Relaxed surfaces of RaTaO3 (Pm-3m)

Miller indices refer to the conventional cell with roughly a = 4.1 Å. A slab's termination, or an adsorbate's site, needn't be the most stable one. Unless it was free, the lattice is the bulk crystal's, which may come from another functional.

A (110) slab (30 O, 10 Ra and 10 Ta atoms), relaxed in r2SCAN:
50
Lattice="5.8483 0 0 0 8.2707 0 0 0 30.5406" pbc="T T F"
O 1.648 2.068 8.042
O 4.2 6.203 8.042
Ra 0 0 8.811
Ra 0 4.135 8.811
Ta 2.823 2.068 9.436
Ta 3.026 6.203 9.436
O 2.924 0 9.489
O 2.924 4.135 9.489
O 4.434 2.068 10.942
O 1.415 6.203 10.942
O 1.524 2.068 10.967
O 4.324 6.203 10.967
O 0 0 12.34
Ra 2.924 0 12.336
Ta 5.824 2.068 12.304
O 0 4.135 12.34
Ra 2.924 4.135 12.336
Ta 0.025 6.203 12.304
O 1.471 2.068 13.831
O 4.399 2.068 13.819
O 1.449 6.203 13.819
O 4.377 6.203 13.831
Ra 0 0 15.27
O 2.924 0 15.27
Ta 2.918 2.068 15.27
Ra 0 4.135 15.27
O 2.924 4.135 15.27
Ta 2.93 6.203 15.27
O 1.471 2.068 16.709
O 4.399 2.068 16.722
O 1.449 6.203 16.722
O 4.377 6.203 16.709
O 0 0 18.201
Ra 2.924 0 18.205
Ta 5.824 2.068 18.237
O 0 4.135 18.201
Ra 2.924 4.135 18.205
Ta 0.025 6.203 18.237
O 1.524 2.068 19.574
O 4.434 2.068 19.598
O 1.415 6.203 19.598
O 4.324 6.203 19.574
O 2.924 0 21.052
Ta 2.823 2.068 21.104
O 2.924 4.135 21.052
Ta 3.026 6.203 21.104
Ra 0 0 21.729
Ra 0 4.135 21.729
O 1.648 2.068 22.498
O 4.2 6.203 22.498

A (110) slab (15 O, 5 Ra and 5 Ta atoms), relaxed in r2SCAN with the first 10 atoms held:
25
Lattice="4.1353 0 0 0 5.8483 0 0 0 29.0786" pbc="T T F"
O 2.068 1.462 12.346
O 2.068 4.386 12.346
Ra 0 0 13.808
O 0 2.924 13.808
Ta 2.068 2.924 13.808
O 2.068 1.462 15.27
O 2.068 4.386 15.27
O 0 0 16.732
Ta 2.068 0 16.732
Ra 0 2.924 16.732
Ra 0 0 7.242
O 0 2.924 8.117
Ta 2.068 2.924 8.199
O 2.068 1.373 9.359
O 2.068 4.475 9.359
Ta 2.068 0 10.848
O 0 0 10.868
Ra 0 2.924 10.942
O 2.068 1.431 18.006
O 2.068 4.417 18.006
O 0 2.924 19.449
Ta 2.068 2.924 19.759
Ra 0 0 20.229
O 2.068 1.529 20.895
O 2.068 4.32 20.895

A (221) slab (48 O, 16 Ra and 16 Ta atoms), relaxed in r2SCAN with the first 26 atoms held:
80
Lattice="9.2469 0 0 -3.6988 11.0963 0 0 0 26.9476" pbc="T T F"
O 4.623 0 12.095
Ta -0.925 2.774 12.095
O 3.699 2.774 12.095
O 2.774 5.548 12.095
Ta -2.774 8.322 12.095
O 1.849 8.322 12.095
Ra 1.849 0.616 12.785
O 0.925 3.391 12.785
Ra 0 6.165 12.785
O -0.925 8.939 12.785
O 8.322 1.233 13.474
Ta 2.774 4.007 13.474
O 7.398 4.007 13.474
O 6.473 6.781 13.474
Ta 0.925 9.555 13.474
O 5.548 9.555 13.474
Ra 5.548 1.849 14.163
O 4.623 4.623 14.163
Ra 3.699 7.398 14.163
O 2.774 10.172 14.163
O 2.774 2.466 14.852
O 1.849 5.24 14.852
Ta 6.473 5.24 14.852
O 0.925 8.014 14.852
O 0 10.788 14.852
Ta 4.623 10.788 14.852
Ra 5.333 7.269 7.85
O 0.654 1.609 8.13
O -1.076 7.465 8.149
O 5.203 9.97 8.054
Ra 7.192 2.67 8.308
Ta 3.336 10.285 8.526
O 6.764 5.203 8.67
Ta 0.396 0.24 9.296
Ta -0.956 6.076 9.325
O 2.847 8.617 9.292
O 5.714 0.31 9.391
O 4.724 2.962 9.448
O 3.662 5.942 9.432
Ra 1.929 3.632 9.571
Ra -0.053 9.373 9.797
O 2.891 0.931 10.115
O 0.952 6.517 10.089
Ta 4.583 1.577 10.68
Ta 2.776 7.021 10.684
O -2.792 9.817 10.719
O -0.022 1.468 10.83
O -0.881 4.228 10.775
O -1.763 7.052 10.874
Ra 5.534 4.909 11.267
O 4.637 7.692 11.431
O 6.511 2.14 11.472
Ra 3.665 10.453 11.625
Ra 0.04 3.096 15.327
O 0.889 0.292 15.48
O -0.926 5.831 15.516
Ra -1.822 8.605 15.668
O 6.531 3.651 16.119
O 4.583 9.167 16.072
O 7.43 0.896 16.224
O 5.575 6.379 16.194
Ta 2.811 0.888 16.263
Ta 0.943 6.498 16.264
O 4.495 1.535 16.827
O 2.766 7.046 16.868
Ra 3.807 4.264 17.238
Ra 1.679 9.923 17.273
O 0.06 7.565 17.505
O -1.013 10.552 17.488
O 0.819 4.826 17.576
Ta 4.506 7.906 17.608
O 1.775 2.077 17.666
Ta 6.941 2.411 17.653
O 6.248 8.104 18.294
Ta 0.415 3.144 18.433
Ra -1.765 5.855 18.617
O 5.928 3.388 18.803
O 3.749 9.058 18.808
O 8.338 1.781 18.906
Ra -3.118 10.629 19.086

A (310) slab (24 O, 8 Ra and 8 Ta atoms), relaxed in r2SCAN with the first 15 atoms held:
40
Lattice="4.1353 0 0 0 13.0771 0 0 0 25.7278" pbc="T T F"
Ra 0 1.308 11.229
O 0 7.846 11.229
Ta 2.068 7.846 11.229
O 2.068 5.885 11.883
O 2.068 12.423 11.883
O 0 3.923 12.537
Ta 2.068 3.923 12.537
Ra 0 10.462 12.537
O 2.068 1.962 13.191
O 2.068 8.5 13.191
O 0 0 13.845
Ta 2.068 0 13.845
Ra 0 6.539 13.845
O 2.068 4.577 14.499
O 2.068 11.116 14.499
O 2.068 4.219 7.948
O 2.068 10.897 8.193
Ra 0 9.254 8.528
O 0 2.493 8.745
Ta 2.068 2.588 8.773
O 2.068 0.584 9.304
O 2.068 7.335 9.378
Ra 0 5.324 9.52
Ta 2.068 11.775 9.823
O 0 11.718 9.965
O 2.068 3.248 10.59
O 2.068 9.814 10.67
Ra 0 2.625 14.965
O 0 9.154 15.195
Ta 2.068 9.164 15.243
O 2.068 7.265 15.786
O 2.068 0.683 15.865
O 0 5.043 16.519
Ta 2.068 4.829 16.638
Ra 0 11.857 16.642
O 2.068 9.858 17.01
Ta 2.068 1.929 17.506
O 0 1.66 17.555
Ra 0 7.566 17.735
O 2.068 3.715 18.2

A (100) slab (24 O, 8 Ra and 8 Ta atoms), relaxed in r2SCAN:
40
Lattice="5.8483 0 0 0 5.8483 0 0 0 32.4614" pbc="T T F"
Ra 0 0 7.853
O 2.924 0 8.069
Ta 2.924 0 9.88
O 1.418 1.445 10.031
O 4.43 1.445 10.031
O 1.418 4.403 10.031
O 4.43 4.403 10.031
Ta 0 2.924 10.073
Ra 2.924 2.924 12.011
Ra 0 0 12.084
O 2.924 0 12.126
O 0 2.924 12.086
Ta 2.924 0 14.143
O 1.464 1.464 14.167
O 4.385 1.464 14.167
Ta 0 2.924 14.191
O 1.464 4.384 14.167
O 4.385 4.384 14.167
Ra 0 0 16.236
O 2.924 0 16.232
O 0 2.924 16.229
Ra 2.924 2.924 16.225
Ta 2.924 0 18.27
O 1.46 1.46 18.294
O 4.388 1.46 18.294
Ta 0 2.924 18.319
O 1.46 4.388 18.294
O 4.388 4.388 18.294
O 0 2.924 20.336
O 2.924 0 20.376
Ra 2.924 2.924 20.377
Ra 0 0 20.45
Ta 2.924 0 22.388
O 1.506 1.479 22.43
O 4.342 1.479 22.43
O 1.506 4.37 22.43
O 4.342 4.37 22.43
Ta 0 2.924 22.581
O 0 2.924 24.392
Ra 2.924 2.924 24.609

A (210) slab (36 O, 12 Ra and 12 Ta atoms), relaxed in r2SCAN with the first 26 atoms held:
60
Lattice="4.1353 0 0 0 18.4938 0 0 0 27.0163" pbc="T T F"
O 0 0.925 11.659
Ta 2.068 0.925 11.659
O 2.068 5.548 11.659
O 0 10.172 11.659
Ta 2.068 10.172 11.659
O 2.068 14.795 11.659
Ra 0 3.699 12.583
O 2.068 8.322 12.583
Ra 0 12.946 12.583
O 2.068 17.569 12.583
O 2.068 1.849 13.508
O 0 6.473 13.508
Ta 2.068 6.473 13.508
O 2.068 11.096 13.508
O 0 15.72 13.508
Ta 2.068 15.72 13.508
Ra 0 0 14.433
O 2.068 4.623 14.433
Ra 0 9.247 14.433
O 2.068 13.87 14.433
O 0 2.774 15.358
Ta 2.068 2.774 15.358
O 2.068 7.398 15.358
O 0 12.021 15.358
Ta 2.068 12.021 15.358
O 2.068 16.644 15.358
O 2.068 15.075 7.895
O 2.068 3.4 8.17
O 0 17.183 8.238
Ta 2.068 16.937 8.33
Ra 0 1.762 8.587
Ra 0 11.305 8.948
O 2.068 6.229 8.963
Ta 2.068 4.535 9.625
Ta 2.068 14.202 9.609
O 0 14.016 9.743
O 2.068 18.407 9.785
O 0 4.438 9.878
O 2.068 9.417 9.915
Ra 0 7.365 10.356
O 2.068 2.661 10.805
O 2.068 12.005 10.85
Ra 0 16.654 10.927
O 2.068 1.004 16.215
Ra 0 5.672 16.235
O 2.068 10.174 16.172
Ra 0 14.778 16.619
O 2.068 12.789 17.11
O 2.068 3.633 17.215
O 0 8.42 17.182
Ta 2.068 17.528 17.207
O 0 17.688 17.161
Ta 2.068 8.419 17.357
O 2.068 15.967 18.124
O 2.068 6.666 18.245
Ra 0 11.114 18.266
Ra 0 1.712 18.57
Ta 2.068 4.769 18.725
O 0 4.695 18.815
O 2.068 9.551 18.812

A (211) slab (21 O, 7 Ra and 7 Ta atoms), relaxed in r2SCAN:
35
Lattice="5.8483 0 0 0 7.1626 0 0 0 27.7377" pbc="T T F"
O 0.793 7.119 7.926
Ra 5.708 2.361 8.402
O 2.959 2.339 8.981
Ta 0.047 5.886 9.022
O 1.338 4.588 9.531
O 4.28 4.747 9.818
Ra 2.742 0.005 10.383
Ta 2.859 3.512 10.429
O 5.509 0.046 10.488
O 1.295 2.355 11.307
O 4.228 2.417 11.422
Ta 5.678 1.21 12.165
Ra 5.696 4.741 12.242
O 2.717 4.776 12.198
O 1.301 7.146 12.983
O 4.213 7.161 13.031
Ra 2.746 2.388 13.869
O 5.71 2.388 13.869
Ta 2.752 5.969 13.869
O 4.213 4.777 14.706
O 1.301 4.792 14.755
O 2.717 -0.001 15.539
Ra 5.696 0.034 15.495
Ta 5.678 3.565 15.573
O 4.228 2.358 16.315
O 1.295 2.42 16.431
O 5.509 4.729 17.25
Ta 2.859 1.263 17.309
Ra 2.742 4.77 17.355
O 4.28 0.028 17.92
O 1.338 0.187 18.207
Ta 0.047 6.052 18.716
O 2.959 2.436 18.757
Ra 5.708 2.414 19.336
O 0.793 4.819 19.811
